Relaxed structures from a DFT study of interstitial H in amorphous In-Ga-Zn oxide (In:Ga:Zn = 3:2:1)

They can include metastable forms and reference structures, such as a clean host or a free molecule. Learned potentials proposed many of the starting structures, and made any amorphous part.

A periodic cell (Ga24HIn36O102Zn12, charge +1), relaxed in r2SCAN:
175
Lattice="13.0751 0 0 0 13.0751 0 0 0 13.0751" pbc="T T T"
O 6.475 3.02 0.079
In 7.851 7.477 0.329
O 11.676 0.393 0.409
In 8.163 1.924 0.567
In 12.22 2.364 0.674
Zn 2.298 2.789 0.703
O 1.098 1.168 0.824
O 4.175 6.088 0.83
Zn 12.687 7.421 0.817
O 6.052 8.659 0.806
In 9.342 4.741 0.875
O 1.028 11.572 0.9
In 7.057 12.154 1.037
O 0.481 3.831 1.179
O 7.4 5.576 1.168
O 10.703 11.135 1.178
In 5.625 4.497 1.291
O 3.203 9.082 1.281
Ga 4.558 7.788 1.457
In 12.575 10.256 1.574
O 3.489 13.035 1.558
Ga 9.602 9.64 1.717
O 9.014 0.459 1.797
O 11.169 8.399 1.802
O 6.516 0.866 2.017
O 3.941 3.196 2.036
O 7.981 10.82 2.248
Ga 1.685 12.918 2.168
Zn 4.656 1.288 2.277
O 10.864 5.074 2.394
O 0.627 6.872 2.406
O 8.527 8.114 2.362
In 10.896 12.936 2.399
O 8.586 3.219 2.46
In 13.011 4.949 2.775
Ga 3.308 10.273 2.756
O 11.735 2.035 2.876
In 6.75 9.195 2.944
O 5.119 10.691 2.921
O 5.412 7.574 3.136
O 12.825 12.579 3.119
In 10.244 7.025 3.185
Zn 10.356 3.385 3.366
O 0.163 9.648 3.444
O 1.652 1.307 3.492
O 5.67 4.694 3.49
O 2.257 11.597 3.491
In 8.061 1.09 3.567
Ga 3.709 4.18 3.718
Zn 7.663 4.452 3.739
O 1.879 4.696 3.691
H 12.723 8.866 3.719
In 2.094 7.03 3.836
O 10.007 10.076 3.769
O 3.015 8.911 3.978
Ga 12.952 1.277 4.117
Zn 8.595 11.351 4.116
O 4.65 0.678 4.309
O 8.918 5.813 4.297
O 9.846 12.991 4.292
Ga 5.493 6.368 4.526
In 0.467 11.324 4.733
In 5.44 11.706 4.691
Ga 2.921 1.219 4.766
O 3.739 5.905 4.829
O 11.49 7.732 4.815
O 7.415 2.617 4.865
O 12.392 5.033 4.925
O 7.096 10.004 4.881
O 7.242 12.719 4.961
O 10.299 2.84 5.22
O 3.596 2.965 5.155
Ga 10.693 9.319 5.262
Zn 1.443 4.12 5.483
O 0.226 2.572 5.564
O 12.674 0.105 5.653
In 5.532 2.071 5.738
Ga 2.879 9.376 5.741
O 1.49 7.478 5.766
O 6.589 6.298 5.95
Ga 11.77 3.617 5.979
O 11.805 10.593 6.031
O 4.173 10.92 6.123
Ga 8.72 2.724 6.241
In 10.705 12.634 6.194
O 2.328 0.464 6.286
In 8.693 6.415 6.285
In 12.655 6.665 6.322
O 1.503 10.421 6.323
O 9.284 8.557 6.404
Ga 7.995 9.841 6.489
O 4.021 8.262 6.63
O 8.597 4.358 6.944
O 9.158 11.304 6.879
Zn 0.653 1.131 7.011
O 8.964 1.119 7.088
O 1.222 5.122 7.112
In 2.973 6.472 7.081
O 5.534 0.338 7.165
In 7.483 12.62 7.232
O 6.158 3.031 7.417
O 10.547 6.376 7.448
Zn 6.361 5.021 7.577
O 6.778 10.557 7.642
In 3.481 12.425 7.56
O 11.66 3.849 7.767
In 0.037 10.076 7.753
In 4.982 9.607 7.85
O 4.476 5.372 8.042
O 12.829 7.93 8.036
O 11.046 12.952 8.273
O 7.781 6.106 8.587
In 9.769 4.656 8.657
In 10.671 8.05 8.667
O 0.502 1.789 8.78
In 0.454 3.953 8.764
O 0.877 11.78 8.809
In 5.44 1.708 8.902
O 11.391 10.031 8.926
O 3.582 10.788 8.875
Zn 9.903 11.291 8.937
Ga 9.697 1.058 9.03
O 2.629 7.367 9.013
O 3.559 0.784 9.062
O 5.602 8.118 9.181
O 8.377 12.731 9.273
O 9.371 2.765 9.496
O 2.428 3.665 9.483
O 8.83 8.656 9.513
Ga 4.017 4.559 9.613
Ga 7.319 7.518 9.621
In 12.603 0.147 9.801
In 0.788 7.317 10
Ga 2.091 10.956 9.963
Ga 4.098 7.533 10.094
O 5.208 3.321 10.175
O 0.254 5.345 10.289
In 2.352 1.829 10.373
O 1 9.444 10.357
O 10.387 4.978 10.57
O 11.579 7.773 10.642
O 6.05 0.726 10.665
O 10.728 0.84 10.693
Ga 7.312 12.534 10.827
O 4.224 5.88 10.935
O 7.116 10.702 10.86
O 9.973 10.795 10.959
Zn 10.608 2.988 11.089
In 12.025 9.813 11.098
O 1.107 0.439 11.183
Ga 8.589 9.559 11.199
O 7.162 8.005 11.423
O 3.996 8.723 11.498
Ga 10.967 6.305 11.628
O 12.354 11.787 11.558
O 2.674 11.186 11.693
Zn 5.389 2.29 11.786
O 12.505 3.046 11.752
O 1.794 7.166 12.044
In 5.705 9.683 12.02
Ga 0.373 4.61 12.082
O 3.568 1.657 12.177
In 10.34 12.448 12.226
O 2.21 4.266 12.388
Ga 3.054 5.885 12.391
O 8.22 13.022 12.427
In 2.114 9.239 12.471
In 3.725 12.704 12.615
O 12.307 5.883 12.819
Ga 0.37 12.843 12.752
O 9.615 6.469 12.867
O 5.502 11.623 12.866
O 9.93 2.952 13.041
O 0.006 9.135 12.952
O 8.83 9.353 13.03

A periodic cell (Ga24HIn36O102Zn12, charge +1), relaxed in HSE06:
175
Lattice="13.0751 0 0 0 13.0751 0 0 0 13.0751" pbc="T T T"
O 6.45 2.996 0.111
In 7.856 7.471 0.318
O 11.667 0.402 0.399
In 8.157 1.941 0.595
In 12.209 2.364 0.691
O 1.095 1.189 0.827
O 4.186 6.087 0.825
Zn 12.683 7.429 0.842
O 6.056 8.65 0.793
Zn 2.205 2.883 0.866
In 9.337 4.75 0.896
O 1.021 11.601 0.882
In 7.084 12.165 1.014
O 7.392 5.572 1.129
O 10.705 11.134 1.193
O 0.424 3.811 1.293
In 5.624 4.5 1.289
O 3.201 9.067 1.28
Ga 4.566 7.786 1.447
In 12.579 10.286 1.547
O 3.484 13.042 1.556
Ga 9.609 9.627 1.715
O 9.015 0.481 1.81
O 11.156 8.384 1.812
O 6.524 0.846 2.022
O 3.924 3.212 2.056
O 7.975 10.822 2.226
Ga 1.684 12.917 2.16
Zn 4.662 1.291 2.267
O 8.512 8.11 2.348
O 10.845 5.088 2.422
O 0.638 6.874 2.43
In 10.892 12.939 2.391
O 8.585 3.234 2.464
In 12.986 4.987 2.83
Ga 3.296 10.247 2.756
O 11.711 1.996 2.881
In 6.751 9.201 2.92
O 5.099 10.668 2.926
O 5.413 7.59 3.126
O 12.815 12.569 3.108
In 10.211 7.035 3.2
Zn 10.356 3.367 3.367
O 0.125 9.656 3.41
O 1.653 1.283 3.502
O 5.682 4.699 3.47
O 2.237 11.571 3.465
In 8.058 1.07 3.576
Ga 3.701 4.194 3.734
O 1.868 4.689 3.713
H 12.689 8.873 3.669
Zn 7.668 4.457 3.753
O 9.98 10.037 3.771
In 2.085 7.03 3.87
O 2.99 8.912 4.002
Ga 12.95 1.257 4.109
Zn 8.596 11.339 4.099
O 4.658 0.67 4.31
O 8.895 5.84 4.321
O 9.85 12.97 4.289
Ga 5.496 6.369 4.496
In 0.456 11.305 4.705
In 5.452 11.707 4.659
Ga 2.933 1.22 4.763
O 3.744 5.915 4.787
O 11.469 7.715 4.823
O 7.426 2.599 4.863
O 7.08 10.006 4.854
O 12.389 5.019 4.963
O 7.242 12.71 4.951
O 3.632 2.951 5.14
O 10.295 2.834 5.227
Ga 10.669 9.297 5.266
Zn 1.403 4.136 5.495
O 12.681 0.076 5.635
O 0.213 2.551 5.555
In 5.544 2.071 5.724
Ga 2.931 9.463 5.739
O 1.449 7.394 5.781
O 6.57 6.292 5.931
Ga 11.766 3.588 5.992
O 11.791 10.571 6.021
O 4.191 10.953 6.111
Ga 8.716 2.728 6.247
In 10.72 12.592 6.174
O 2.362 0.459 6.286
In 8.667 6.413 6.315
In 12.617 6.657 6.34
O 1.472 10.395 6.289
O 9.245 8.546 6.384
Ga 7.974 9.839 6.457
O 3.975 8.3 6.668
O 9.146 11.294 6.84
Zn 0.671 1.106 6.987
O 8.643 4.36 6.953
O 8.937 1.13 7.103
O 1.242 5.088 7.149
In 2.93 6.503 7.112
O 5.582 0.364 7.16
In 7.503 12.61 7.22
O 6.15 3.067 7.381
O 10.543 6.397 7.467
Zn 6.304 5.062 7.57
O 6.763 10.55 7.616
In 3.562 12.471 7.551
In 0.025 10.065 7.731
O 11.69 3.859 7.772
In 4.978 9.609 7.883
O 12.83 7.929 8.045
O 4.42 5.381 8.054
O 11.054 12.951 8.238
O 7.751 6.14 8.544
In 9.815 4.643 8.646
In 10.684 8.04 8.704
O 0.513 1.773 8.754
In 0.486 3.925 8.767
O 0.846 11.744 8.821
In 5.493 1.758 8.881
O 11.394 10.017 8.921
O 3.58 10.826 8.853
Zn 9.926 11.29 8.936
O 3.616 0.838 9.015
Ga 9.71 1.052 9.009
O 2.623 7.382 9.039
O 5.59 8.122 9.199
O 8.419 12.698 9.257
O 9.411 2.761 9.486
O 8.844 8.643 9.533
O 2.42 3.648 9.576
Ga 4.003 4.554 9.626
Ga 7.319 7.528 9.617
In 12.611 0.147 9.781
Ga 2.088 10.943 9.95
In 0.787 7.316 10.008
Ga 4.091 7.529 10.121
O 5.24 3.351 10.16
O 0.26 5.341 10.269
In 2.403 1.781 10.377
O 1.009 9.434 10.372
O 6.163 0.773 10.596
O 10.377 5.008 10.558
O 10.744 0.82 10.663
O 11.59 7.782 10.66
Ga 7.358 12.534 10.812
O 4.198 5.873 10.949
O 7.138 10.706 10.874
O 9.999 10.783 10.974
Zn 10.583 3.004 11.103
In 12.05 9.822 11.096
O 1.083 0.469 11.17
Ga 8.608 9.559 11.205
O 7.166 8.004 11.421
O 4.013 8.746 11.5
Ga 10.963 6.311 11.639
O 12.363 11.791 11.558
O 2.667 11.184 11.682
Zn 5.43 2.276 11.752
O 12.466 3.075 11.797
Ga 0.356 4.626 12.047
O 1.812 7.177 12.029
In 5.73 9.679 12.023
O 3.645 1.563 12.097
In 10.359 12.457 12.201
Ga 3.04 5.88 12.41
O 8.244 13.019 12.426
O 2.156 4.289 12.476
In 2.123 9.236 12.463
In 3.733 12.664 12.637
Ga 0.369 12.872 12.741
O 12.322 5.902 12.811
O 9.616 6.455 12.875
O 5.522 11.615 12.867
O 9.892 2.969 13.047
O 0.021 9.142 12.962
O 8.842 9.332 13.028

A periodic cell (Ga24In36O102Zn12), relaxed in r2SCAN:
174
Lattice="13.0751 0 0 0 13.0751 0 0 0 13.0751" pbc="T T T"
O 6.475 3.023 0.087
O 11.69 0.406 0.396
In 7.819 7.45 0.355
In 8.162 1.928 0.581
In 12.216 2.384 0.673
Zn 12.593 7.421 0.743
O 1.11 1.208 0.817
Zn 2.297 2.846 0.774
O 4.179 6.089 0.826
In 9.365 4.735 0.882
O 5.997 8.59 0.856
O 1.033 11.601 0.9
In 7.077 12.14 1.032
O 0.473 3.88 1.112
O 7.408 5.544 1.208
O 10.694 11.146 1.164
In 5.599 4.49 1.319
O 3.183 9.108 1.286
O 3.505 13.041 1.544
Ga 4.475 7.76 1.572
In 12.57 10.271 1.582
Ga 9.586 9.638 1.712
O 9.042 0.46 1.793
O 11.129 8.401 1.753
O 6.545 0.854 2.013
O 3.953 3.185 2.054
Ga 1.692 12.963 2.158
Zn 4.678 1.293 2.273
O 0.551 6.856 2.293
O 7.971 10.801 2.258
O 10.915 5.073 2.372
O 8.518 8.089 2.367
In 10.928 12.954 2.391
O 8.612 3.216 2.465
Ga 3.301 10.321 2.75
In 0.032 4.928 2.803
O 11.759 2.095 2.876
O 5.121 10.649 2.938
In 6.743 9.148 2.959
In 10.278 7.009 3.15
O 12.856 12.667 3.102
O 5.337 7.587 3.24
Zn 10.375 3.444 3.403
O 1.685 1.326 3.499
O 5.669 4.713 3.493
O 0.011 9.8 3.496
O 2.311 11.685 3.498
In 8.106 1.092 3.569
O 1.839 4.375 3.695
Zn 7.644 4.486 3.685
O 10.013 10.042 3.739
Ga 3.673 4.171 3.816
In 0.951 8.012 3.893
O 2.846 8.994 3.972
Ga 12.982 1.321 4.112
Zn 8.624 11.333 4.106
O 4.691 0.618 4.288
O 8.97 5.781 4.265
O 9.88 12.963 4.283
Ga 5.409 6.339 4.606
In 0.532 11.402 4.731
In 5.497 11.705 4.665
Ga 2.963 1.171 4.756
O 7.423 2.609 4.847
O 11.593 7.651 4.786
O 7.132 9.994 4.874
O 12.361 4.974 4.956
O 7.291 12.713 4.964
O 3.776 5.681 5.052
Ga 10.861 9.298 5.145
O 10.275 2.788 5.226
O 3.689 2.859 5.184
Zn 1.351 4.199 5.492
O 12.691 0.098 5.647
O 0.213 2.545 5.611
In 5.571 2.043 5.733
Ga 3.004 9.466 5.722
O 1.343 7.414 5.793
Ga 11.739 3.547 6.01
O 6.625 6.32 5.958
O 11.838 10.584 6.04
O 4.245 10.928 6.123
In 8.725 6.417 6.234
In 10.738 12.602 6.187
O 2.331 0.374 6.253
Ga 8.685 2.716 6.254
O 9.377 8.54 6.343
O 1.531 10.385 6.303
In 12.592 6.539 6.455
Ga 8.076 9.811 6.458
O 4.049 8.256 6.584
O 8.628 4.375 6.908
O 9.19 11.295 6.883
Zn 0.694 1.112 7.003
In 2.976 6.438 6.965
O 8.95 1.114 7.106
O 5.566 0.318 7.17
O 1.187 5.104 7.167
In 7.507 12.583 7.232
O 6.249 3.009 7.411
O 10.539 6.374 7.47
Zn 6.355 5.029 7.566
O 6.837 10.501 7.622
In 3.524 12.425 7.567
In 0.066 10.042 7.736
O 11.64 3.854 7.79
In 5.034 9.57 7.846
O 4.483 5.379 8.048
O 12.807 7.916 8.088
O 11.059 12.955 8.265
O 7.785 6.043 8.645
In 9.712 4.651 8.67
In 10.66 8.073 8.669
O 0.514 1.761 8.773
In 0.441 3.913 8.798
O 0.898 11.749 8.806
In 5.485 1.715 8.895
O 2.633 7.354 8.945
O 11.412 10.044 8.927
O 3.614 10.764 8.852
Zn 9.925 11.293 8.945
O 3.589 0.801 9.041
Ga 9.697 1.047 9.024
O 5.617 8.075 9.167
O 8.394 12.697 9.278
O 9.348 2.747 9.503
O 2.432 3.646 9.485
O 8.814 8.628 9.527
Ga 4.016 4.554 9.601
Ga 7.317 7.471 9.65
In 12.618 0.126 9.794
Ga 2.12 10.919 9.947
In 0.812 7.292 9.978
Ga 4.085 7.513 10.051
O 5.213 3.317 10.17
O 0.26 5.333 10.296
In 2.386 1.818 10.386
O 1.018 9.42 10.356
O 10.372 4.956 10.564
O 11.546 7.781 10.649
O 6.084 0.721 10.654
O 10.731 0.823 10.685
Ga 7.322 12.505 10.829
O 4.217 5.878 10.922
O 7.095 10.676 10.87
O 9.973 10.771 10.972
Zn 10.609 2.972 11.082
In 12.042 9.809 11.091
O 1.118 0.439 11.177
Ga 8.576 9.547 11.207
O 7.142 7.979 11.444
O 3.985 8.73 11.441
Ga 10.933 6.299 11.601
O 12.362 11.787 11.554
O 12.506 3.037 11.734
O 2.679 11.174 11.682
Zn 5.411 2.286 11.782
O 1.796 7.154 12.031
Ga 0.379 4.6 12.102
In 5.697 9.633 12.065
O 3.608 1.621 12.152
In 10.35 12.436 12.23
O 2.233 4.256 12.378
Ga 3.065 5.882 12.391
O 8.227 13.002 12.428
In 2.118 9.222 12.463
In 3.739 12.681 12.613
Ga 0.381 12.863 12.749
O 12.269 5.869 12.778
O 9.583 6.459 12.851
O 5.505 11.583 12.89
O 9.931 2.944 13.034
O 0.006 9.151 12.953
O 8.767 9.354 13.046

A periodic cell (Ga24HIn36O102Zn12, net moment 1 μB), relaxed in r2SCAN:
175
Lattice="13.0751 0 0 0 13.0751 0 0 0 13.0751" pbc="T T T"
O 6.477 2.975 0.112
In 7.696 7.361 0.306
O 11.688 0.416 0.446
Zn 0.197 7.226 0.472
In 8.185 1.913 0.617
In 12.248 2.387 0.721
Zn 2.356 2.811 0.688
O 1.114 1.218 0.808
O 4.193 6.067 0.849
In 9.39 4.768 0.893
O 5.959 8.598 0.91
O 10.634 11.105 0.927
O 0.95 11.588 0.932
O 0.516 3.936 1.007
In 7.037 12.076 1.093
O 7.406 5.485 1.224
In 5.594 4.442 1.345
O 3.16 9.117 1.293
Ga 9.454 9.628 1.487
In 12.514 10.196 1.546
O 3.508 13.009 1.49
Ga 4.449 7.749 1.605
O 9.121 0.48 1.824
O 6.581 0.815 2.033
O 3.952 3.13 2.04
Ga 1.688 13.003 2.143
O 10.976 8.767 2.168
Zn 4.69 1.231 2.288
O 0.497 6.833 2.313
O 8.463 8.063 2.279
O 8.091 10.781 2.304
O 10.855 5.195 2.404
In 10.938 12.762 2.39
O 8.615 3.22 2.515
Ga 3.354 10.373 2.722
In 13.031 4.847 2.777
O 11.998 2.54 2.935
O 5.178 10.711 2.859
In 6.745 9.099 3.011
O 12.893 12.862 3.111
In 10.194 7.08 3.256
O 5.298 7.55 3.272
H 10.992 11.018 3.392
O 1.757 1.372 3.491
Zn 10.347 3.559 3.467
O 5.626 4.676 3.502
O 2.327 11.723 3.462
In 8.149 1.104 3.586
O 0.015 9.86 3.567
O 1.807 4.38 3.657
Zn 7.609 4.491 3.74
Ga 3.637 4.12 3.804
In 1.023 8 3.858
O 2.864 9.048 3.948
Ga 13.041 1.481 4.106
Zn 8.705 11.356 4.129
O 4.735 0.576 4.293
O 8.926 5.802 4.341
O 9.904 13.006 4.307
Ga 11.337 9.606 4.524
Ga 5.339 6.293 4.635
O 9.492 9.684 4.688
In 5.554 11.64 4.689
Ga 3.011 1.142 4.756
O 11.641 7.77 4.755
In 0.658 11.586 4.79
O 7.44 2.592 4.887
O 6.908 9.885 4.933
O 12.327 5.026 4.983
O 7.355 12.659 4.951
O 3.693 5.644 5.056
O 3.718 2.828 5.186
O 10.312 2.794 5.247
Zn 1.339 4.338 5.469
O 12.688 0.241 5.647
O 0.287 2.646 5.653
Ga 2.999 9.426 5.736
In 5.59 2.018 5.758
O 1.377 7.491 5.788
O 11.961 10.724 5.93
O 6.555 6.12 5.962
Ga 11.762 3.584 6.051
O 4.242 10.903 6.1
O 2.304 0.291 6.199
In 10.785 12.619 6.207
Ga 8.728 2.701 6.265
In 8.628 6.375 6.335
Ga 8.262 9.775 6.285
O 1.579 10.422 6.316
In 12.558 6.638 6.409
O 4.083 8.227 6.566
Zn 0.741 1.181 6.992
O 8.643 4.331 6.966
In 2.971 6.449 6.99
O 9.273 11.319 6.959
O 8.884 8.285 7.09
O 5.568 0.289 7.168
O 8.954 1.119 7.155
O 1.141 5.185 7.175
In 7.524 12.54 7.245
O 6.212 2.965 7.464
O 10.604 6.299 7.491
O 6.931 10.529 7.525
In 3.521 12.36 7.537
Zn 6.312 4.954 7.633
In 0.027 10.067 7.66
In 5.173 9.556 7.75
O 11.618 3.737 7.851
O 12.778 7.976 8.043
O 4.453 5.388 8.086
O 11.07 12.991 8.316
In 10.523 8.101 8.574
In 9.724 4.66 8.712
O 0.55 1.755 8.78
In 0.445 3.927 8.775
O 7.734 5.887 8.776
O 3.656 10.693 8.813
O 0.895 11.7 8.819
In 5.445 1.655 8.918
O 2.598 7.377 8.949
O 11.382 10.035 8.894
Zn 9.926 11.328 8.908
O 3.552 0.736 9.022
Ga 9.669 1.057 9.042
O 5.636 8.06 9.126
O 8.363 12.739 9.334
O 2.433 3.616 9.423
O 9.322 2.754 9.592
Ga 3.987 4.548 9.627
Ga 7.266 7.344 9.745
In 12.641 0.123 9.781
In 0.73 7.309 9.878
O 8.862 8.339 9.878
Ga 2.167 10.855 9.897
Ga 4.09 7.542 10.006
O 5.172 3.284 10.18
O 0.326 5.334 10.302
In 2.372 1.802 10.351
O 1.044 9.39 10.407
O 10.436 4.91 10.616
O 11.602 7.764 10.598
O 5.983 0.648 10.711
O 10.727 0.896 10.723
O 7.066 10.628 10.812
O 4.161 5.911 10.907
O 9.974 10.816 10.926
Ga 7.277 12.474 10.865
In 12.046 9.811 11.033
Zn 10.629 2.961 11.095
O 1.061 0.499 11.203
Ga 8.599 9.618 11.156
O 3.93 8.771 11.388
O 6.815 7.742 11.509
O 12.342 11.795 11.533
Ga 10.931 6.345 11.613
O 2.647 11.237 11.649
O 12.487 3.004 11.732
Zn 5.4 2.29 11.8
O 3.577 1.634 12.145
Ga 0.388 4.559 12.091
In 5.699 9.553 12.057
In 10.338 12.468 12.231
O 2.275 4.23 12.301
O 1.782 7.153 12.264
Ga 3.088 5.864 12.415
In 2.135 9.295 12.449
In 3.811 12.689 12.55
O 8.197 12.958 12.468
O 12.258 5.831 12.762
O 9.564 6.506 12.842
Ga 0.361 12.857 12.754
O 5.534 11.53 12.868
O 13.066 9.105 12.951
O 8.575 9.33 12.956
O 9.939 2.963 13.06

A periodic cell (Ga24HIn36O102Zn12, net moment 1 μB), relaxed in HSE06:
175
Lattice="13.0751 0 0 0 13.0751 0 0 0 13.0751" pbc="T T T"
O 6.443 2.979 0.121
In 7.744 7.37 0.324
O 11.657 0.378 0.379
Zn 0.111 7.275 0.467
In 8.158 1.94 0.594
In 12.205 2.364 0.643
O 1.082 1.172 0.814
In 9.386 4.74 0.892
O 4.186 6.08 0.877
O 5.995 8.593 0.898
O 0.974 11.553 0.93
Zn 2.188 2.915 0.953
In 7.133 12.127 1.049
O 7.405 5.489 1.211
O 0.4 3.82 1.254
In 5.581 4.455 1.337
O 3.181 9.103 1.328
O 10.712 11.092 1.441
Ga 9.528 9.547 1.511
O 3.486 12.981 1.539
Ga 4.496 7.753 1.608
In 12.575 10.151 1.609
O 9.023 0.46 1.784
O 11.082 8.498 1.887
O 6.527 0.805 2.035
O 3.917 3.17 2.088
Ga 1.663 12.941 2.144
Zn 4.654 1.264 2.261
O 0.581 6.881 2.297
O 8.497 8.085 2.32
O 8.044 10.756 2.26
O 10.882 5.087 2.415
In 10.942 13.03 2.386
O 8.602 3.197 2.477
Ga 3.382 10.366 2.726
In 13.052 4.975 2.848
O 11.724 2.035 2.868
In 6.766 9.141 2.985
O 5.187 10.682 2.959
O 12.866 12.638 3.145
In 10.223 7.016 3.157
H 10.501 10.61 3.177
O 5.357 7.591 3.278
Zn 10.367 3.415 3.398
O 1.682 1.321 3.486
O 5.63 4.71 3.503
O 2.321 11.664 3.475
In 8.083 1.103 3.56
O 0.02 9.72 3.648
O 1.839 4.476 3.692
Zn 7.629 4.487 3.685
Ga 3.659 4.2 3.836
In 1.267 7.933 3.837
O 10.128 10.143 3.946
O 2.974 9.058 4.009
Ga 12.98 1.334 4.105
Zn 8.55 11.357 4.159
O 4.672 0.663 4.296
O 8.895 5.831 4.269
O 9.861 12.938 4.269
Ga 5.409 6.328 4.636
In 5.483 11.779 4.661
Ga 2.95 1.215 4.759
Ga 11.584 9.385 4.771
In 0.682 11.528 4.813
O 7.42 2.613 4.856
O 11.421 7.61 4.869
O 7.246 9.963 4.881
O 12.352 4.976 4.974
O 7.27 12.737 4.969
O 3.752 5.729 5.073
O 10.291 2.788 5.229
O 3.659 2.888 5.21
Zn 1.347 4.241 5.49
O 12.674 0.151 5.646
O 0.237 2.572 5.586
In 5.563 2.092 5.737
O 1.313 7.393 5.763
Ga 3.078 9.54 5.768
Ga 11.746 3.541 6.032
O 6.591 6.253 5.996
O 11.966 10.647 6.036
O 4.29 10.977 6.127
O 2.303 0.297 6.191
Ga 8.698 2.732 6.243
In 10.747 12.567 6.154
In 8.696 6.386 6.26
O 1.569 10.381 6.328
In 12.553 6.548 6.449
Ga 8.069 9.778 6.532
O 4.034 8.303 6.67
O 9.078 8.352 6.849
O 8.672 4.373 6.922
O 9.189 11.287 6.864
Zn 0.709 1.138 6.979
In 2.96 6.472 7.001
O 8.917 1.138 7.115
O 5.582 0.365 7.153
O 1.182 5.13 7.18
In 7.509 12.594 7.23
O 6.203 3.051 7.413
O 10.595 6.307 7.508
In 3.583 12.472 7.544
Zn 6.295 5.046 7.633
O 6.801 10.567 7.62
In 0.066 10.052 7.75
O 11.655 3.777 7.816
In 5.055 9.589 7.934
O 12.786 7.959 8.041
O 4.41 5.397 8.114
O 11.059 12.977 8.223
In 10.546 8.095 8.571
In 9.705 4.658 8.703
O 0.549 1.752 8.754
In 0.46 3.904 8.775
O 7.728 5.925 8.773
O 3.614 10.821 8.846
O 0.862 11.727 8.829
In 5.495 1.757 8.89
O 11.371 10.025 8.907
Zn 9.955 11.343 8.902
O 3.589 0.874 8.96
Ga 9.691 1.08 8.98
O 2.592 7.376 8.984
O 5.603 8.048 9.192
O 8.421 12.698 9.273
O 9.331 2.758 9.518
O 2.39 3.628 9.592
Ga 3.962 4.547 9.656
Ga 7.275 7.368 9.745
O 8.814 8.46 9.726
In 12.625 0.147 9.76
In 0.723 7.329 9.887
Ga 2.119 10.924 9.94
Ga 4.061 7.508 10.072
O 5.206 3.34 10.181
O 0.305 5.357 10.255
In 2.395 1.758 10.387
O 1.024 9.416 10.369
O 6.109 0.715 10.602
O 10.765 0.86 10.62
O 10.396 4.975 10.585
O 11.583 7.78 10.619
O 7.076 10.651 10.841
Ga 7.326 12.489 10.804
O 4.112 5.887 10.968
O 9.981 10.801 10.973
Zn 10.586 3.005 11.085
In 12.035 9.807 11.054
O 1.07 0.441 11.174
Ga 8.591 9.598 11.159
O 3.957 8.767 11.431
O 6.94 7.84 11.511
Ga 10.925 6.34 11.618
O 12.335 11.772 11.55
O 12.501 3.018 11.727
O 2.655 11.216 11.681
Zn 5.427 2.266 11.763
Ga 0.361 4.578 11.995
O 3.654 1.529 12.079
In 5.714 9.584 12.079
In 10.345 12.531 12.123
O 1.76 7.181 12.252
O 8.237 12.977 12.405
O 2.158 4.28 12.489
Ga 3.035 5.876 12.477
In 2.146 9.289 12.462
In 3.813 12.646 12.621
Ga 0.372 12.817 12.742
O 12.274 5.813 12.759
O 9.576 6.47 12.871
O 0.026 9.149 12.946
O 5.555 11.534 12.914
O 8.698 9.299 12.957
O 9.931 2.946 13.052
